Relaxed point defects in Nb5N6 (P63/mcm)

Each is one defect in a periodic cell, named by the atoms that it adds and removes. Nearby atoms may have rearranged, and its site needn't be the most stable one. Unless it was free, the lattice is the bulk crystal's, which may come from another functional.

One interstitial N atom (N37Nb30), relaxed in r2SCAN with the lattice free:
67
Lattice="7.8279 4.507 -0.0193 -0.0108 9.0326 -0.0193 -0.013 -0.0226 10.4784" pbc="T T T"
Nb 2.501 1.566 0.008
Nb 0.109 2.947 0.008
Nb 5.227 6.056 0.011
Nb 2.635 7.552 0.011
Nb 7.82 10.539 -0.023
Nb 5.221 12.04 -0.023
N 0.572 0.986 0.299
N 3.513 2.954 1.299
N 0.805 4.518 1.299
N 6.018 4.511 1.313
N 3.502 6.062 1.297
N 6.135 7.425 1.317
N 0.901 7.465 1.313
N 3.366 9.024 1.317
N 6.106 10.572 1.271
N 0.83 1.434 1.546
Nb 4.292 4.504 2.636
Nb 1.758 5.967 2.636
Nb 4.366 7.558 2.64
Nb 6.898 9.017 2.62
Nb 4.363 10.48 2.62
Nb 6.968 12.064 2.623
Nb 1.771 3.064 2.66
Nb 6.926 5.96 2.745
Nb 1.702 8.976 2.745
N 0.88 1.52 4.02
N 3.501 2.97 3.97
N 0.825 4.515 3.97
N 6.015 4.487 3.989
N 3.495 6.05 3.982
N 0.882 7.451 3.989
N 6.078 7.5 3.997
N 3.459 9.011 3.997
N 6.102 10.564 3.957
Nb 2.604 1.526 5.253
Nb 0.024 3.016 5.253
Nb 5.207 2.99 5.261
Nb -0.011 6.003 5.261
Nb 5.209 6.019 5.259
Nb 2.612 7.519 5.259
N 1.732 2.996 6.517
N 4.396 4.502 6.522
N 6.929 6.049 6.485
N 1.705 6.056 6.522
N 4.323 7.483 6.508
N 1.777 9.023 6.485
N 6.995 9.035 6.517
N 4.331 10.574 6.517
N 6.928 11.995 6.498
Nb 0.845 1.46 7.818
Nb 6.049 7.577 7.808
Nb 3.541 9.025 7.808
Nb 6.062 10.496 7.838
Nb 3.464 3.057 7.862
Nb 0.919 4.526 7.862
Nb 6.136 4.512 7.851
Nb 3.45 5.971 7.863
Nb 0.843 7.568 7.851
N 1.724 2.982 9.132
N 6.838 6.132 9.078
N 1.895 8.986 9.078
N 4.402 4.512 9.206
N 1.71 6.066 9.206
N 4.321 7.48 9.198
N 7.035 9.02 9.197
N 4.297 10.6 9.197
N 6.928 11.995 9.191
